Relaxed surfaces of Sr4Bi2Te (I-42d)

Miller indices refer to the conventional cell with roughly a = 10.1 Å, c = 10.1 Å. A slab's termination, or an adsorbate's site, needn't be the most stable one. Unless it was free, the lattice is the bulk crystal's, which may come from another functional.

A (100) slab (12 Bi, 24 Sr and 6 Te atoms), relaxed in r2SCAN with the first 19 atoms held:
42
Lattice="10.1198 0 0 0 10.117 0 0 0 30.5797" pbc="T T F"
Te 0 2.529 12.024
Te 5.06 5.058 12.024
Sr 3.256 1.944 12.76
Sr 1.803 5.644 12.76
Bi 2.53 8.852 13.352
Sr 5.795 8.173 13.828
Sr 9.384 9.531 13.828
Bi 6.387 1.265 14.554
Bi 8.792 6.323 14.554
Sr 9.384 3.115 15.281
Sr 5.795 4.473 15.281
Bi 2.53 3.794 15.757
Sr 3.256 0.586 16.349
Sr 1.803 7.002 16.349
Te 0 0 17.084
Te 5.06 7.588 17.084
Sr 6.863 0.586 17.82
Sr 8.316 7.002 17.82
Bi 7.59 3.794 18.412
Sr 6.299 0.642 7.926
Bi 7.476 3.607 8.317
Sr 0.534 3.248 8.847
Sr 4.341 4.326 8.921
Bi 3.298 1.183 9.228
Bi 1.531 6.3 9.394
Sr 0.613 9.413 10.2
Sr 4.144 8.199 10.4
Bi 7.407 8.993 10.607
Sr 8.299 5.83 10.872
Sr 6.968 2.095 11.386
Sr 0.664 3.114 18.827
Sr 4.394 4.47 18.826
Bi 3.572 1.272 19.845
Bi 1.487 6.313 19.844
Sr 4.482 8.049 20.44
Sr 0.578 9.653 20.44
Bi 7.59 8.853 20.657
Sr 6.665 1.953 21.368
Sr 8.514 5.633 21.366
Te 9.776 2.534 22.108
Sr 2.529 3.794 22.095
Te 5.404 5.051 22.105

A (100) slab (12 Bi, 24 Sr and 6 Te atoms), relaxed in r2SCAN:
42
Lattice="10.1198 0 0 0 10.117 0 0 0 30.5797" pbc="T T F"
Te 5.405 7.443 7.781
Sr 6.237 0.411 8.475
Sr 8.409 6.623 8.508
Bi 7.659 3.434 9.064
Sr 4.547 4.551 9.367
Sr 0.706 3.173 9.738
Bi 3.5 1.322 10.107
Bi 1.371 6.318 10.106
Sr 4.31 8.135 10.835
Sr 0.796 9.454 11.094
Bi 7.64 8.811 11.341
Sr 6.909 1.873 12
Sr 8.29 5.571 12.085
Te 5.06 5.044 12.744
Te 0.001 2.512 12.87
Sr 3.28 1.953 13.477
Sr 1.819 5.649 13.458
Bi 2.535 8.848 14.079
Sr 5.781 8.164 14.54
Sr 9.366 9.531 14.555
Bi 6.371 1.265 15.29
Bi 8.787 6.323 15.29
Sr 9.366 3.116 16.025
Sr 5.781 4.482 16.039
Bi 2.535 3.798 16.5
Sr 3.28 0.576 17.103
Sr 1.819 6.997 17.121
Te 0.001 0.018 17.71
Te 5.06 7.602 17.835
Sr 8.29 7.076 18.495
Sr 6.909 0.656 18.58
Bi 7.64 3.835 19.239
Sr 0.796 3.193 19.486
Sr 4.31 4.511 19.745
Bi 3.5 1.207 20.473
Bi 1.371 6.329 20.474
Sr 0.706 9.473 20.842
Sr 4.547 8.095 21.212
Bi 7.659 9.212 21.515
Sr 6.237 2.118 22.105
Sr 8.409 6.024 22.071
Te 5.405 5.203 22.799

A (100) slab (12 Bi, 24 Sr and 6 Te atoms), relaxed in r2SCAN with the first 17 atoms held:
42
Lattice="10.1198 0 0 0 10.117 0 0 0 30.1036" pbc="T T F"
Bi 7.59 3.794 12.284
Sr 0.736 3.115 12.76
Sr 4.324 4.473 12.76
Bi 3.732 1.265 13.486
Bi 1.327 6.323 13.486
Sr 4.324 8.173 14.213
Sr 0.736 9.531 14.213
Bi 7.59 8.852 14.689
Sr 6.863 1.944 15.281
Sr 8.316 5.644 15.281
Te 0 2.529 16.016
Te 5.06 5.058 16.016
Sr 3.256 1.944 16.752
Sr 1.803 5.644 16.752
Bi 2.53 8.852 17.344
Sr 5.795 8.173 17.82
Sr 9.384 9.531 17.82
Sr 5.77 8.253 7.9
Sr 9.409 9.451 7.9
Bi 6.689 1.201 8.281
Bi 8.491 6.386 8.281
Sr 9.401 3.295 9.195
Sr 5.778 4.293 9.195
Bi 2.53 3.794 9.64
Sr 3.322 0.729 10.246
Sr 1.738 6.859 10.246
Te 4.919 7.67 10.916
Te 0.141 10.035 10.916
Sr 6.926 0.575 11.696
Sr 8.254 7.012 11.696
Bi 6.419 1.274 18.478
Bi 8.76 6.314 18.478
Sr 9.444 3.194 19.459
Sr 5.735 4.394 19.459
Bi 2.53 3.794 19.586
Sr 3.147 0.621 20.307
Sr 1.913 6.967 20.307
Te 5.012 8.099 21.205
Te 0.048 9.605 21.205
Sr 7.152 0.688 21.635
Sr 8.027 6.9 21.635
Bi 7.59 3.794 22.269

A (112) slab (12 Bi, 24 Sr and 6 Te atoms), relaxed in r2SCAN with the first 18 atoms held:
42
Lattice="8.7632 0 0 0 14.3115 0 0 0 27.436" pbc="T T F"
Sr 7.579 5.36 11.475
Sr 3.197 12.529 11.475
Sr 0.341 0.755 11.831
Sr 4.723 2.823 11.831
Sr 1.964 8.938 12.346
Sr 6.345 8.951 12.346
Bi 4.343 6.305 12.931
Bi 8.724 11.584 12.931
Bi 2.954 0.85 13.912
Bi 7.336 2.728 13.912
Sr 1.79 4.333 13.903
Sr 6.172 13.556 13.903
Te 8.76 7.156 14.454
Te 4.378 10.734 14.454
Sr 6.117 5.373 15.605
Sr 1.735 12.516 15.605
Sr 3.261 7.911 15.961
Sr 7.642 9.979 15.961
Sr 6.377 7.475 7.977
Sr 1.996 10.414 7.977
Sr 3.445 1.647 8.463
Sr 7.827 1.931 8.463
Bi 5.569 4.321 8.551
Bi 1.187 13.568 8.551
Bi 0.191 8.178 9.633
Bi 4.573 9.711 9.633
Sr 3.109 6.266 9.82
Sr 7.491 11.623 9.82
Te 5.77 0.087 10.259
Te 1.388 3.491 10.259
Sr 4.858 1.729 16.838
Sr 0.476 1.849 16.838
Bi 2.75 4.552 17.04
Bi 7.132 13.337 17.04
Bi 5.922 8.146 18.026
Bi 1.54 9.744 18.026
Sr 0.156 6.588 18.071
Sr 4.538 11.301 18.071
Te 7.125 3.75 18.475
Te 2.743 14.14 18.475
Sr 4.694 5.544 19.36
Sr 0.312 12.345 19.36

A (211) slab (12 Bi, 24 Sr and 6 Te atoms), relaxed in r2SCAN with the first 16 atoms held:
42
Lattice="8.7632 0 0 -0.0032 14.3096 0 0 0 27.7438" pbc="T T F"
Sr 1.794 5.268 11.781
Sr 6.12 7.262 11.831
Sr 3.425 13.384 12.428
Sr 7.807 13.377 12.417
Te 1.462 1.79 12.918
Bi 5.877 10.69 12.892
Sr 7.582 3.679 13.886
Sr 3.264 8.84 13.851
Bi 4.346 5.412 13.976
Te 0 7.157 13.95
Bi 5.807 0.896 14.416
Bi 1.496 11.629 14.518
Sr 3.255 2.725 15.638
Sr 7.646 9.873 15.641
Sr 4.714 12.424 15.913
Sr 0.28 0.108 15.962
Sr 3.473 0.47 8.036
Sr 0.553 6.314 8.485
Bi 2.671 3.59 8.612
Sr 4.915 5.996 8.553
Te 7.01 8.608 8.704
Sr 4.657 10.766 9.742
Bi 1.541 12.783 9.685
Sr 0.133 1.684 9.761
Te 5.906 14.217 9.912
Bi 2.884 7.992 10.299
Bi 7.322 4.496 10.46
Sr 0.31 9.978 11.021
Sr 4.693 2.69 11.399
Sr 6.249 6.356 16.468
Sr 2.036 6.316 16.851
Te 4.221 9.098 17.071
Bi 0.004 3.478 17.201
Sr 6.046 1.428 17.927
Sr 1.534 11.057 17.982
Te 2.992 14.187 18.052
Bi 7.326 12.623 18.189
Bi 8.588 8.076 18.632
Bi 4.481 4.441 18.746
Sr 6.169 9.969 19.437
Sr 2.095 2.48 19.468
Sr 7.489 5.236 19.724

A (001) slab (24 Bi, 48 Sr and 12 Te atoms), relaxed in r2SCAN with the first 38 atoms held:
84
Lattice="10.1198 0 0 0 20.2395 0 0 0 30.5755" pbc="T T F"
Sr 0.736 1.803 12.173
Sr 9.384 8.316 12.173
Sr 0.736 11.923 12.173
Sr 9.384 18.436 12.173
Te 0 5.06 12.758
Te 0 15.18 12.758
Sr 6.863 4.324 13.344
Sr 3.256 5.795 13.344
Sr 6.863 14.444 13.344
Sr 3.256 15.915 13.344
Bi 3.732 2.53 14.023
Bi 6.387 7.59 14.023
Bi 3.732 12.65 14.023
Bi 6.387 17.71 14.023
Sr 6.863 0.736 14.702
Sr 3.256 9.384 14.702
Sr 6.863 10.855 14.702
Sr 3.256 19.504 14.702
Te 0 0 15.288
Te 0 10.12 15.288
Sr 0.736 3.256 15.873
Sr 9.384 6.863 15.873
Sr 0.736 13.376 15.873
Sr 9.384 16.983 15.873
Bi 7.59 3.732 16.552
Bi 2.53 6.387 16.552
Bi 7.59 13.852 16.552
Bi 2.53 16.507 16.552
Sr 4.324 3.256 17.231
Sr 5.795 6.863 17.231
Sr 4.324 13.376 17.231
Sr 5.795 16.983 17.231
Te 5.06 0 17.817
Te 5.06 10.12 17.817
Sr 8.316 0.736 18.403
Sr 1.803 9.384 18.403
Sr 8.316 10.855 18.403
Sr 1.803 19.504 18.403
Te 5.062 0.002 7.963
Sr 8.196 0.463 8.422
Sr 1.925 19.774 8.416
Sr 1.683 9.464 8.486
Sr 8.441 10.776 8.483
Bi 0.884 2.61 8.814
Bi 9.018 7.587 8.829
Bi 1.103 12.649 8.828
Bi 9.24 17.631 8.811
Sr 8.249 4.335 9.715
Sr 1.866 15.903 9.729
Sr 1.764 5.597 9.752
Sr 8.358 14.646 9.76
Te 5.019 5.076 10.4
Te 5.1 15.164 10.386
Sr 4.351 1.848 10.618
Sr 5.763 18.389 10.63
Sr 5.869 8.159 10.819
Sr 4.254 12.084 10.825
Bi 2.645 8.825 11.443
Bi 7.474 11.401 11.438
Bi 7.563 1.348 11.555
Bi 2.553 18.909 11.55
Bi 1.328 12.635 19.031
Bi 8.788 17.71 19.043
Bi 1.292 2.688 19.145
Bi 8.831 7.451 19.128
Sr 8.18 4.227 19.765
Sr 1.95 5.898 19.774
Sr 1.872 15.869 19.935
Sr 8.244 14.492 19.951
Te 5.065 5.069 20.19
Te 5.058 15.171 20.162
Sr 4.459 1.795 20.814
Sr 5.658 8.324 20.823
Sr 5.742 18.415 20.842
Sr 4.376 11.953 20.857
Bi 7.478 11.096 21.728
Bi 2.638 19.261 21.73
Bi 7.575 1.049 21.759
Bi 2.543 9.073 21.757
Sr 0.611 1.603 22.078
Sr 9.507 8.515 22.07
Sr 0.479 12.101 22.155
Sr 9.64 18.251 22.16
Te 0.01 15.173 22.625
